Relaxed structures from a DFT study of W on Si's site in Si (Fd-3m)

They can include metastable forms and reference structures, such as a clean host or a free molecule. Learned potentials proposed many of the starting structures, and made any amorphous part.

A periodic cell (Si255W, net moment 2 μB), relaxed in HSE06:
256
Lattice="-10.8781 10.8781 10.8781 10.8781 -10.8781 10.8781 10.8781 10.8781 -10.8781" pbc="T T T"
Si 9.518 9.519 -9.518
Si 10.881 8.162 -8.159
Si 8.158 10.878 -8.158
Si 9.523 6.804 -6.798
Si 6.798 9.519 -6.799
Si 5.439 5.441 -5.439
Si 10.878 5.439 -5.44
Si 8.158 8.159 -5.44
Si 4.079 4.093 -4.065
Si 9.519 4.08 -4.079
Si 6.799 6.8 -4.079
Si 12.237 6.798 -4.081
Si 4.078 9.519 -4.08
Si 9.517 9.518 -4.081
Si 6.793 12.238 -4.084
Si 4.079 14.956 -4.078
Si 5.439 2.72 -2.718
Si 10.878 2.719 -2.72
Si 16.316 2.719 -2.719
Si 2.718 5.448 -2.71
Si 8.159 5.44 -2.719
Si 13.596 5.43 -2.728
Si 5.438 8.159 -2.72
Si 10.877 8.158 -2.722
Si 2.719 10.878 -2.719
Si 8.149 10.877 -2.728
Si 5.438 13.597 -2.719
Si 2.721 16.308 -2.71
Si 4.079 1.36 -1.359
Si 9.523 1.36 -1.354
Si 14.956 1.36 -1.359
Si 1.359 4.081 -1.358
Si 6.799 4.08 -1.359
Si 12.237 4.078 -1.361
Si 4.079 6.804 -1.354
Si 9.519 6.8 -1.359
Si 14.957 6.785 -1.373
Si 1.36 9.519 -1.359
Si 6.797 9.518 -1.361
Si 4.079 12.237 -1.359
Si 9.504 12.238 -1.373
Si 1.359 14.952 -1.354
Si -0.001 0 0
Si 5.439 0 0
Si 10.881 0 0.003
Si 16.314 0.001 0.003
Si 2.719 2.72 0
Si 8.158 2.719 0.001
Si 13.597 2.72 0
Si 0 5.44 0.001
Si 5.438 5.439 0.001
Si 10.877 5.437 -0.001
Si 13.59 8.139 -0.02
Si 2.719 8.162 0.003
Si 8.156 8.158 0
Si 0 10.878 0
Si 5.439 10.878 0
Si 10.858 10.871 -0.02
Si 2.72 13.595 0.003
Si 0.001 16.318 0.001
Si 4.078 -1.358 1.359
Si 9.518 -1.359 1.361
Si 14.956 -1.36 1.361
Si 1.361 1.359 1.359
Si 6.798 1.359 1.36
Si 12.239 1.36 1.361
Si 17.676 1.36 1.361
Si -1.355 4.074 1.36
Si 4.078 4.079 1.36
Si 9.517 4.078 1.36
Si 14.958 4.079 1.36
Si 1.36 6.799 1.361
Si 6.797 6.798 1.36
Si 12.237 6.794 1.36
Si -1.359 9.518 1.359
Si 4.079 9.52 1.361
Si 9.513 9.518 1.36
Si 1.359 12.237 1.361
Si 6.798 12.238 1.36
Si -1.359 14.959 1.36
Si 4.079 14.957 1.361
Si 1.36 17.678 1.36
Si 5.436 -2.716 2.72
Si 10.878 -2.719 2.72
Si 16.317 -2.719 2.72
Si 2.719 0 2.72
Si 8.158 0 2.72
Si 13.597 0 2.72
Si 0.003 2.717 2.72
Si 5.436 2.717 2.719
Si 10.878 2.72 2.72
Si 16.317 2.72 2.72
Si -2.711 5.43 2.721
Si 2.719 5.439 2.72
Si 8.149 5.43 2.718
Si 13.597 5.437 2.72
Si 10.858 8.139 2.712
Si 0 8.159 2.72
Si 5.439 8.159 2.72
Si -2.718 10.878 2.72
Si 2.719 10.878 2.72
Si 8.156 10.878 2.72
Si 0 13.598 2.72
Si 5.439 13.598 2.72
Si -2.711 16.326 2.718
Si 2.719 16.317 2.72
Si 4.078 -4.079 4.079
Si 9.517 -4.078 4.08
Si 14.958 -4.078 4.08
Si 1.361 -1.358 4.08
Si 6.798 -1.359 4.079
Si 12.239 -1.36 4.078
Si -1.36 1.359 4.079
Si 4.078 1.359 4.08
Si 9.518 1.36 4.079
Si 14.956 1.36 4.078
Si -4.078 4.078 4.08
Si 1.36 4.079 4.079
Si 6.793 4.074 4.08
Si 12.237 4.079 4.08
Si -1.359 6.798 4.08
Si 4.079 6.799 4.079
Si 9.504 6.785 4.08
Si 14.957 6.794 4.08
Si -4.075 9.518 4.08
Si 1.359 9.52 4.078
Si 6.798 9.518 4.08
Si 12.186 9.467 4.131
Si -1.359 12.238 4.08
Si 4.079 12.237 4.078
Si 9.513 12.238 4.08
Si -4.066 14.971 4.08
Si 1.36 14.957 4.079
Si 5.438 -5.439 5.439
Si 10.877 -5.437 5.44
Si 2.719 -2.72 5.439
Si 8.158 -2.718 5.439
Si 13.597 -2.719 5.439
Si -0.001 0 5.439
Si 5.439 0 5.439
Si 10.881 0.001 5.436
Si 16.314 0 5.436
Si -2.72 2.719 5.439
Si 2.719 2.72 5.439
Si 8.159 2.719 5.438
Si 13.598 2.72 5.44
Si -5.439 5.437 5.44
Si 0.001 5.439 5.439
Si 5.438 5.44 5.438
Si 10.877 5.438 5.44
Si -2.718 8.158 5.44
Si 2.72 8.162 5.436
Si 8.157 8.158 5.44
Si 0 10.878 5.439
Si 5.439 10.879 5.44
Si -2.719 13.598 5.44
Si 2.719 13.595 5.436
Si 13.605 8.139 5.459
Si -5.419 10.871 5.459
Si 10.858 10.886 5.459
Si 9.519 -6.799 6.798
Si 6.799 -4.08 6.798
Si 12.237 -4.078 6.8
Si 4.079 -1.36 6.798
Si 9.523 -1.36 6.794
Si 1.359 1.36 6.798
Si 6.8 1.36 6.797
Si 12.238 1.36 6.799
Si -1.361 4.08 6.798
Si 4.079 4.081 6.797
Si 9.518 4.079 6.8
Si -4.08 6.8 6.799
Si 1.359 6.804 6.794
Si 6.798 6.798 6.8
Si 12.237 6.785 6.813
Si -6.799 9.518 6.804
Si -1.359 9.518 6.8
Si 4.079 9.519 6.799
Si 9.504 9.518 6.813
Si -4.066 12.238 6.813
Si 1.36 12.237 6.799
Si 6.797 12.238 6.8
Si 4.079 14.952 6.794
Si 8.167 0.002 8.15
Si 2.721 5.448 8.15
Si 10.877 -8.158 8.161
Si 8.159 -5.439 8.158
Si 5.439 -2.72 8.157
Si 10.878 -2.718 8.159
Si 2.719 0 8.157
Si -0.001 2.72 8.157
Si 5.439 2.72 8.156
Si 10.879 2.719 8.159
Si -2.72 5.44 8.158
Si 8.158 5.439 8.159
Si -5.439 8.158 8.161
Si 0.001 8.159 8.159
Si 5.438 8.16 8.158
Si 10.877 8.158 8.16
Si -8.159 10.878 8.161
Si -2.711 10.877 8.168
Si 2.719 10.878 8.159
Si 8.149 10.88 8.168
Si 9.517 -9.518 9.52
Si 6.799 -6.799 9.518
Si 9.519 -4.08 9.518
Si 1.359 -1.36 9.513
Si 6.812 -1.36 9.505
Si 4.079 1.36 9.513
Si 9.52 1.36 9.517
Si -4.08 4.08 9.518
Si 1.359 4.093 9.505
Si 6.798 4.079 9.519
Si -6.799 6.798 9.52
Si -1.361 6.8 9.518
Si 4.079 6.801 9.517
Si 9.517 6.798 9.519
Si -9.519 9.518 9.519
Si -4.078 9.518 9.52
Si 1.36 9.519 9.519
Si 6.793 9.518 9.524
Si 8.158 -8.159 10.879
Si 5.439 -5.44 10.878
Si 8.16 -2.72 10.878
Si 5.459 0.007 10.858
Si -2.721 2.72 10.878
Si 2.726 2.74 10.858
Si 8.161 2.72 10.878
Si -5.44 5.439 10.879
Si -0.001 5.441 10.878
Si 5.439 5.442 10.878
Si -8.159 8.159 10.878
Si -2.72 8.159 10.879
Si 2.719 8.159 10.878
Si 8.159 8.16 10.879
Si 6.812 -4.093 12.238
Si 4.131 -1.412 12.186
Si 1.308 1.412 12.186
Si 6.804 1.36 12.238
Si -1.374 4.093 12.238
Si 4.079 4.085 12.238
Si -4.085 6.804 12.238
Si 1.359 6.8 12.238
Si 6.8 6.801 12.238
Si 5.459 -2.739 13.605
W 2.719 0 13.598
Si -0.02 2.74 13.605
Si 5.459 2.74 13.591
Si -2.729 5.448 13.599
Si 2.719 5.441 13.598
Si 4.131 1.412 15.01
Si -4.081 4.081 14.958
Si 1.359 4.085 14.958
Si -2.722 2.72 16.318
Si 2.712 2.74 16.337
Si 1.359 1.36 17.682

A periodic cell (Si255W, charge -1, net moment 1 μB), relaxed in HSE06:
256
Lattice="-10.8781 10.8781 10.8781 10.8781 -10.8781 10.8781 10.8781 10.8781 -10.8781" pbc="T T T"
Si 9.517 9.518 -9.519
Si 10.878 8.159 -8.159
Si 8.157 10.878 -8.159
Si 9.52 6.801 -6.798
Si 5.436 5.437 -5.438
Si 10.878 5.438 -5.439
Si 8.157 8.159 -5.439
Si 14.957 4.078 -4.081
Si 6.795 6.798 -4.082
Si 12.237 6.798 -4.079
Si 9.517 9.518 -4.079
Si 6.797 12.238 -4.08
Si 4.077 14.962 -4.078
Si 2.72 5.439 -2.716
Si 8.157 5.438 -2.722
Si 13.599 5.437 -2.721
Si 5.43 8.159 -2.728
Si 10.878 8.159 -2.72
Si 8.157 10.88 -2.721
Si 5.437 13.6 -2.721
Si 2.715 16.304 -2.7
Si 9.518 1.36 -1.359
Si 14.957 1.359 -1.361
Si 6.797 4.078 -1.361
Si 12.236 4.068 -1.373
Si 4.079 6.799 -1.359
Si 9.516 6.797 -1.364
Si 1.359 9.518 -1.36
Si 6.787 9.518 -1.373
Si 4.078 12.238 -1.361
Si 1.358 4.091 -1.347
Si 1.36 14.946 -1.347
Si -0.001 0 0
Si 5.44 0.002 0.001
Si 10.879 0.001 0.001
Si 16.309 0 0.008
Si 2.721 2.721 0.001
Si 8.159 2.721 0.001
Si 13.598 2.72 -0.004
Si 0 5.447 0.008
Si 5.44 5.44 0.001
Si 10.881 5.426 -0.02
Si 2.72 8.16 0.001
Si 8.145 8.162 -0.02
Si -0.002 10.877 0.001
Si 5.439 10.879 -0.003
Si 2.719 13.59 0.008
Si -0.003 16.316 0.001
Si 12.227 6.787 1.339
Si 9.506 9.509 1.339
Si 4.079 -1.36 1.359
Si 9.523 -1.36 1.365
Si 14.951 -1.36 1.365
Si 1.359 1.361 1.359
Si 6.799 1.36 1.36
Si 12.238 1.363 1.359
Si 17.674 1.361 1.362
Si -1.362 4.082 1.362
Si 4.079 4.08 1.361
Si 9.519 4.084 1.358
Si 14.952 4.082 1.36
Si 1.359 6.805 1.365
Si 6.803 6.8 1.358
Si 4.082 9.519 1.36
Si 1.359 12.232 1.365
Si 6.801 12.233 1.36
Si -1.361 14.957 1.361
Si 4.08 14.955 1.362
Si 1.359 17.676 1.359
Si 5.439 -2.719 2.719
Si 10.88 -2.722 2.722
Si 16.315 -2.721 2.72
Si 2.718 -0.001 2.719
Si 8.16 0.001 2.72
Si 13.595 0.002 2.722
Si 0 2.72 2.719
Si 5.435 2.716 2.721
Si 10.879 2.724 2.719
Si 16.314 2.722 2.718
Si 2.72 5.441 2.721
Si 8.151 5.432 2.725
Si 13.591 5.444 2.713
Si 10.84 8.122 2.698
Si -0.003 8.161 2.722
Si 5.444 8.16 2.719
Si 2.721 10.876 2.722
Si 8.163 10.872 2.713
Si -0.002 13.596 2.721
Si 5.441 13.596 2.718
Si -2.717 16.321 2.721
Si 2.718 16.316 2.719
Si 4.076 -4.077 4.078
Si 1.359 -1.36 4.079
Si 6.8 -1.36 4.079
Si 12.237 -1.36 4.079
Si 17.675 -1.36 4.079
Si -1.358 1.357 4.078
Si 4.076 1.357 4.08
Si 9.519 1.363 4.078
Si 14.955 1.363 4.08
Si -4.074 4.074 4.079
Si 1.359 4.081 4.079
Si 6.793 4.074 4.079
Si 12.237 4.086 4.079
Si -1.364 6.801 4.08
Si 4.082 6.801 4.078
Si 9.505 6.786 4.09
Si 1.359 9.518 4.079
Si 6.805 9.518 4.079
Si -1.364 12.236 4.078
Si 4.082 12.236 4.08
Si -4.074 14.963 4.079
Si 1.359 14.956 4.079
Si 5.435 -5.435 5.437
Si 2.718 -2.719 5.439
Si 8.16 -2.721 5.438
Si 13.594 -2.722 5.436
Si 0 -0.001 5.439
Si 5.439 0 5.439
Si 10.88 0.002 5.436
Si 16.315 0.001 5.438
Si -2.717 2.716 5.437
Si 2.718 2.72 5.439
Si 8.16 2.722 5.44
Si 13.596 2.724 5.439
Si -5.433 5.432 5.433
Si -0.002 5.441 5.438
Si 5.441 5.441 5.44
Si 10.883 5.444 5.445
Si -2.725 8.16 5.439
Si 2.721 8.161 5.436
Si 8.163 8.164 5.445
Si -5.445 10.872 5.445
Si -0.003 10.876 5.436
Si 5.444 10.877 5.439
Si -2.723 13.596 5.44
Si 2.72 13.596 5.438
Si 6.799 -4.08 6.798
Si 12.237 -4.082 6.799
Si 4.079 -1.36 6.799
Si 9.523 -1.36 6.793
Si 14.951 -1.36 6.793
Si 1.359 1.361 6.799
Si 6.801 1.361 6.796
Si 12.237 1.363 6.799
Si -1.361 4.08 6.798
Si 4.08 4.082 6.796
Si 9.523 4.082 6.798
Si -4.085 6.8 6.8
Si 1.359 6.805 6.793
Si 6.801 6.804 6.798
Si 12.247 6.787 6.819
Si -6.788 9.509 6.819
Si -1.363 9.519 6.799
Si 4.082 9.518 6.799
Si 9.507 9.527 6.819
Si -4.083 12.233 6.798
Si 1.359 12.232 6.793
Si 6.803 12.236 6.8
Si -1.362 14.955 6.796
Si 10.881 -8.145 8.179
Si 8.159 -5.441 8.157
Si 5.44 -2.721 8.157
Si 10.879 -2.721 8.157
Si 2.719 0 8.158
Si 8.166 0 8.15
Si 13.595 0.001 8.157
Si -0.003 2.721 8.157
Si 5.44 2.721 8.156
Si 10.877 2.719 8.162
Si -2.722 5.44 8.157
Si 2.719 5.447 8.15
Si 8.16 5.441 8.158
Si -5.427 8.163 8.178
Si -0.002 8.16 8.157
Si 5.439 8.158 8.162
Si 10.879 8.159 8.159
Si -8.16 10.877 8.159
Si -2.72 10.879 8.162
Si 2.72 10.877 8.157
Si 8.146 10.874 8.178
Si -5.442 13.595 8.158
Si 0 13.59 8.15
Si 5.44 13.597 8.157
Si 9.516 -9.516 9.523
Si 6.797 -6.797 9.519
Si 4.076 -4.077 9.519
Si 9.518 -4.079 9.518
Si 1.359 -1.36 9.518
Si 6.809 -1.359 9.505
Si -1.357 1.357 9.519
Si 4.081 1.362 9.514
Si 9.518 1.359 9.519
Si -4.078 4.078 9.519
Si 1.36 4.091 9.505
Si 6.8 4.081 9.517
Si -6.798 6.797 9.523
Si -1.36 6.799 9.517
Si 4.078 6.799 9.519
Si 9.521 6.802 9.517
Si -9.519 9.518 9.518
Si -4.069 9.518 9.531
Si 1.359 9.518 9.518
Si 6.787 9.519 9.531
Si -6.803 12.235 9.517
Si 8.157 -8.157 10.88
Si 5.436 -5.437 10.878
Si 2.718 -2.719 10.877
Si 8.158 -2.72 10.875
Si 0 -0.001 10.877
Si 5.451 -0.004 10.858
Si -2.718 2.717 10.878
Si 2.715 2.732 10.858
Si 8.156 2.718 10.879
Si -5.438 5.438 10.88
Si -0.001 5.439 10.875
Si 5.437 5.437 10.879
Si -8.159 8.159 10.878
Si -2.712 8.159 10.886
Si 2.717 8.158 10.879
Si 8.157 8.157 10.879
Si 6.795 -4.075 12.238
Si 4.09 -1.351 12.217
Si 9.515 -1.36 12.238
Si 1.369 1.371 12.217
Si 6.793 1.358 12.236
Si -1.356 4.076 12.238
Si 4.077 4.075 12.236
Si -4.077 6.798 12.24
Si 1.359 6.796 12.238
Si 6.797 6.798 12.239
Si 8.156 -5.437 13.597
Si 5.433 -2.714 13.591
Si 2.756 0.037 13.576
Si 8.153 -0.001 13.597
Si 0.005 2.714 13.591
Si 5.445 2.726 13.603
Si -2.718 5.437 13.597
Si 2.718 5.434 13.597
Si 4.091 -4.092 14.946
Si -1.373 1.372 14.946
W 1.359 -1.36 14.957
Si 6.791 -1.36 14.957
Si 4.091 1.372 14.969
Si -4.086 4.085 14.957
Si 1.359 4.072 14.957
Si -1.359 6.796 14.958
Si 4.077 6.796 14.956
Si 2.757 -2.757 16.339
Si -0.038 0.037 16.339
Si -2.727 2.726 16.311
Si 2.713 2.714 16.323
Si 0.001 5.434 16.317
Si 1.349 1.371 17.697
Si -1.359 4.075 17.679
Si 4.074 4.076 17.676

A periodic cell (Si255W, net moment 2 μB), relaxed in DD-r2SCAN (8.5% exact exchange):
256
Lattice="-10.8755 10.8755 10.8755 10.8755 -10.8755 10.8755 10.8755 10.8755 -10.8755" pbc="T T T"
Si 9.515 9.517 -9.516
Si 10.877 8.16 -8.157
Si 8.156 10.876 -8.156
Si 9.52 6.802 -6.797
Si 6.796 9.516 -6.797
Si 5.437 5.439 -5.437
Si 10.875 5.437 -5.438
Si 8.155 8.157 -5.438
Si 5.437 16.311 -5.437
Si 4.077 4.092 -4.064
Si 9.516 4.079 -4.077
Si 6.797 6.798 -4.077
Si 12.234 6.796 -4.079
Si 4.076 9.516 -4.078
Si 9.514 9.516 -4.08
Si 6.791 12.235 -4.083
Si 4.078 14.952 -4.077
Si 5.437 2.719 -2.717
Si 10.875 2.718 -2.719
Si 16.311 2.719 -2.718
Si 2.716 5.447 -2.71
Si 8.156 5.438 -2.718
Si 13.592 5.429 -2.727
Si 5.436 8.157 -2.719
Si 10.874 8.156 -2.721
Si 2.718 10.876 -2.718
Si 8.147 10.874 -2.727
Si 5.436 13.593 -2.718
Si 2.719 16.304 -2.71
Si 4.078 1.36 -1.358
Si 9.52 1.36 -1.354
Si 14.952 1.359 -1.359
Si 1.358 4.08 -1.357
Si 6.797 4.079 -1.358
Si 12.233 4.077 -1.36
Si 4.077 6.802 -1.354
Si 9.516 6.798 -1.358
Si 14.953 6.784 -1.373
Si 1.358 9.517 -1.359
Si 6.794 9.516 -1.36
Si 4.077 12.234 -1.359
Si 9.501 12.235 -1.373
Si 1.358 14.949 -1.354
Si -0.001 0 0
Si 5.437 0 0
Si 10.877 -0.001 0.004
Si 16.309 0.001 0.004
Si 2.717 2.719 0
Si 8.155 2.718 0.001
Si 13.593 2.719 0
Si -0.001 5.438 0.001
Si 5.436 5.438 0.001
Si 10.874 5.435 0
Si 13.586 8.137 -0.019
Si 2.717 8.16 0.004
Si 8.153 8.156 0
Si -0.001 10.876 0
Si 5.437 10.875 0
Si 10.855 10.869 -0.019
Si 2.718 13.591 0.004
Si 0 16.314 0.001
Si 4.076 -1.358 1.359
Si 9.515 -1.359 1.361
Si 14.951 -1.36 1.361
Si 1.36 1.358 1.359
Si 6.796 1.359 1.36
Si 12.235 1.36 1.361
Si 17.671 1.359 1.361
Si -1.355 4.073 1.36
Si 4.076 4.078 1.36
Si 9.514 4.077 1.36
Si 14.953 4.078 1.359
Si 1.358 6.798 1.361
Si 6.794 6.796 1.36
Si 12.233 6.792 1.36
Si -1.36 9.516 1.359
Si 4.078 9.517 1.361
Si 9.51 9.516 1.359
Si 1.358 12.234 1.361
Si 6.795 12.235 1.36
Si -1.359 14.955 1.36
Si 4.077 14.953 1.361
Si 1.359 17.673 1.36
Si 5.434 -2.716 2.72
Si 10.874 -2.719 2.72
Si 16.312 -2.719 2.719
Si 2.718 0 2.719
Si 8.156 0 2.719
Si 13.593 0 2.719
Si 0.002 2.716 2.72
Si 5.433 2.716 2.719
Si 10.874 2.719 2.719
Si 16.312 2.719 2.72
Si -2.711 5.429 2.721
Si 2.718 5.438 2.719
Si 8.147 5.429 2.718
Si 13.593 5.436 2.719
Si 10.855 8.137 2.712
Si -0.001 8.157 2.72
Si 5.437 8.156 2.719
Si -2.718 10.876 2.719
Si 2.718 10.876 2.719
Si 8.153 10.876 2.719
Si -0.001 13.595 2.719
Si 5.437 13.595 2.72
Si -2.711 16.322 2.718
Si 2.718 16.313 2.719
Si 4.077 -4.078 4.079
Si 9.514 -4.077 4.079
Si 14.953 -4.078 4.079
Si 1.36 -1.358 4.079
Si 6.796 -1.359 4.079
Si 12.235 -1.36 4.078
Si -1.36 1.359 4.079
Si 4.076 1.358 4.079
Si 9.515 1.359 4.078
Si 14.951 1.36 4.078
Si -4.078 4.077 4.079
Si 1.359 4.078 4.079
Si 6.791 4.073 4.079
Si 12.233 4.077 4.079
Si -1.359 6.796 4.079
Si 4.077 6.798 4.078
Si 9.501 6.784 4.079
Si 14.953 6.792 4.079
Si -4.074 9.516 4.079
Si 1.358 9.517 4.078
Si 6.795 9.516 4.079
Si 12.183 9.466 4.129
Si -1.36 12.235 4.079
Si 4.078 12.234 4.078
Si 9.51 12.235 4.079
Si -4.066 14.967 4.079
Si 1.359 14.953 4.078
Si 5.436 -5.438 5.438
Si 10.874 -5.435 5.439
Si 2.718 -2.719 5.438
Si 8.155 -2.718 5.438
Si 13.593 -2.719 5.438
Si -0.001 0 5.438
Si 5.437 0 5.438
Si 10.877 0.001 5.435
Si 16.309 -0.001 5.435
Si -2.72 2.718 5.438
Si 2.718 2.719 5.438
Si 8.156 2.718 5.437
Si 13.593 2.719 5.438
Si 0 5.438 5.438
Si 5.436 5.438 5.437
Si 10.874 5.436 5.439
Si -2.718 8.156 5.439
Si 2.718 8.16 5.435
Si 8.154 8.156 5.439
Si -0.001 10.875 5.438
Si 5.437 10.876 5.438
Si -2.719 13.595 5.439
Si 2.717 13.591 5.435
Si 8.153 13.595 5.439
Si 13.6 8.137 5.458
Si -5.419 10.869 5.458
Si 10.855 10.883 5.458
Si 9.516 -6.798 6.797
Si 6.796 -4.079 6.797
Si 12.233 -4.077 6.799
Si 4.078 -1.36 6.797
Si 9.52 -1.36 6.792
Si 1.358 1.36 6.797
Si 6.797 1.36 6.796
Si 12.234 1.359 6.797
Si -1.361 4.079 6.797
Si 4.077 4.08 6.796
Si 9.514 4.078 6.798
Si -4.08 6.798 6.797
Si 1.358 6.802 6.792
Si 6.795 6.797 6.798
Si 12.234 6.784 6.811
Si -6.798 9.516 6.803
Si -1.359 9.516 6.799
Si 4.077 9.517 6.797
Si 9.501 9.516 6.811
Si -4.066 12.235 6.811
Si 1.358 12.234 6.797
Si 6.794 12.235 6.799
Si 4.077 14.949 6.793
Si 8.164 0.002 8.148
Si 2.719 5.447 8.148
Si 10.874 -8.156 8.159
Si 8.156 -5.438 8.157
Si 5.437 -2.719 8.156
Si 10.875 -2.718 8.157
Si 2.718 0 8.155
Si -0.002 2.719 8.156
Si 5.437 2.72 8.155
Si 10.875 2.719 8.157
Si -2.72 5.438 8.157
Si 8.155 5.437 8.158
Si -5.438 8.156 8.159
Si 0 8.157 8.157
Si 5.436 8.158 8.157
Si 10.874 8.156 8.158
Si -8.158 10.876 8.159
Si -2.711 10.874 8.166
Si 2.718 10.876 8.157
Si 8.147 10.877 8.166
Si 9.514 -9.516 9.518
Si 6.797 -6.798 9.516
Si 9.516 -4.079 9.516
Si 1.358 -1.36 9.512
Si 6.809 -1.36 9.503
Si 4.078 1.36 9.512
Si 9.516 1.36 9.515
Si -4.08 4.079 9.516
Si 1.358 4.092 9.503
Si 6.796 4.078 9.517
Si -6.798 6.796 9.518
Si -1.361 6.798 9.516
Si 4.077 6.799 9.515
Si 9.514 6.797 9.517
Si -9.518 9.516 9.517
Si -4.078 9.516 9.518
Si 1.359 9.516 9.517
Si 6.791 9.516 9.522
Si 8.155 -8.157 10.877
Si 5.437 -5.439 10.876
Si 8.157 -2.719 10.876
Si 5.456 0.007 10.857
Si -2.721 2.719 10.876
Si 2.725 2.738 10.857
Si 8.158 2.719 10.875
Si -5.439 5.437 10.877
Si -0.002 5.439 10.876
Si 5.437 5.44 10.875
Si -8.158 8.156 10.876
Si -2.72 8.157 10.877
Si 2.718 8.157 10.876
Si 8.156 8.158 10.876
Si 6.81 -4.092 12.235
Si 4.128 -1.41 12.185
Si 1.308 1.41 12.185
Si 6.801 1.36 12.235
Si -1.374 4.092 12.235
Si 4.078 4.083 12.235
Si -4.085 6.802 12.235
Si 1.358 6.798 12.235
Si 6.797 6.799 12.235
Si 5.456 -2.738 13.602
W 2.718 0 13.595
Si -0.021 2.738 13.602
Si 5.456 2.738 13.588
Si -2.729 5.447 13.596
Si 2.718 5.44 13.595
Si 4.128 1.41 15.005
Si -4.081 4.08 14.955
Si 1.358 4.083 14.955
Si 2.711 2.738 16.333
Si 1.358 1.36 17.678
